Relaxed crystal structures

BaCaGaF7 (P2/c), relaxed in r2SCAN:
{"group": "P2/c", "cell": {"a": 5.4, "b": 5.417, "c": 19.563, "beta": 103.68}, "sites": [["Ba", "4g", 0.1806, 0.2389, 0.4318], ["Ca", "2e", 0, 0.676, 0.25], ["Ca", "2f", 0.5, 0.2061, 0.25], ["Ga", "4g", 0.3203, 0.2268, 0.6193], ["F", "4g", 0.004, 0.2834, 0.942], ["F", "4g", 0.1525, 0.0255, 0.6773], ["F", "4g", 0.2325, 0.3688, 0.309], ["F", "4g", 0.2537, 0.4936, 0.6751], ["F", "4g", 0.3405, 0.0562, 0.064], ["F", "4g", 0.3756, 0.1317, 0.8163], ["F", "4g", 0.4699, 0.4102, 0.5611]]}

CaPdF4 (I4/mcm), relaxed in PBE0:
{"group": "I4/mcm", "cell": {"a": 5.563, "c": 10.563}, "sites": [["Ca", "4a", 0, 0, 0.25], ["Pd", "4d", 0, 0.5, 0], ["F", "16l", 0.1753, 0.6753, 0.1349]]}

Ca2AlF7 (Pnma), relaxed in r2SCAN:
{"group": "Pnma", "cell": {"a": 7.677, "b": 6.987, "c": 9.525}, "sites": [["Ca", "4c", 0.1161, 0.25, 0.2415], ["Ca", "4c", 0.3044, 0.25, 0.8936], ["Al", "4c", 0.3118, 0.25, 0.5564], ["F", "4c", 0.0331, 0.25, 0.0088], ["F", "4c", 0.0967, 0.25, 0.6263], ["F", "4c", 0.374, 0.25, 0.1281], ["F", "8d", 0.1294, 0.5712, 0.1853], ["F", "8d", 0.2485, 0.5736, 0.9246]]}

BaCaAlF7 (P2/c), relaxed in r2SCAN:
{"group": "P2/c", "cell": {"a": 5.349, "b": 5.366, "c": 19.323, "beta": 103.73}, "sites": [["Ba", "4g", 0.1822, 0.2389, 0.4325], ["Ca", "2e", 0, 0.6784, 0.25], ["Ca", "2f", 0.5, 0.2051, 0.25], ["Al", "4g", 0.3183, 0.226, 0.6195], ["F", "4g", 0.0041, 0.282, 0.5606], ["F", "4g", 0.1581, 0.0304, 0.6756], ["F", "4g", 0.224, 0.3612, 0.3079], ["F", "4g", 0.2619, 0.4848, 0.674], ["F", "4g", 0.3398, 0.0464, 0.0658], ["F", "4g", 0.3838, 0.8604, 0.3188], ["F", "4g", 0.4639, 0.4076, 0.5641]]}

NaCaAlF6 (P321), relaxed in r2SCAN:
{"group": "P321", "cell": {"a": 8.913, "c": 5.055}, "sites": [["Na", "3e", 0.2877, 0, 0], ["Ca", "3f", 0.6284, 0, 0.5], ["Al", "1b", 0, 0, 0.5], ["Al", "2d", "1/3", "2/3", -0.0004], ["F", "6g", 0.0852, 0.8913, 0.2992], ["F", "6g", 0.1428, 0.5542, 0.2076], ["F", "6g", 0.2248, 0.7492, 0.7919]]}

LiCaAlF6 (P-31c), relaxed in r2SCAN:
{"group": "P-31c", "cell": {"a": 4.987, "c": 9.652}, "sites": [["Ca", "2b", 0, 0, 0], ["Li", "2c", "1/3", "2/3", 0.25], ["Al", "2d", "2/3", "1/3", 0.25], ["F", "12i", 0.3755, 0.0284, 0.1434]]}

CaZn2F6 (P-31m), relaxed in r2SCAN:
{"group": "P-31m", "cell": {"a": 5.25, "c": 4.883}, "sites": [["Ca", "1a", 0, 0, 0], ["Zn", "2d", "1/3", "2/3", 0.5], ["F", "6k", 0.3516, 0, 0.2746]]}

CaZn2F6 (Pnma), relaxed in r2SCAN:
{"group": "Pnma", "cell": {"a": 11.209, "b": 7.493, "c": 5.262}, "sites": [["Ca", "4c", 0.0486, 0.25, 0.541], ["Zn", "8d", 0.1422, 0.9932, 0.0506], ["F", "8d", 0.974, 0.0444, 0.2451], ["F", "8d", 0.2041, 0.0683, 0.3935], ["F", "4c", 0.1424, 0.25, 0.9298], ["F", "4c", 0.1124, 0.75, 0.1897]]}
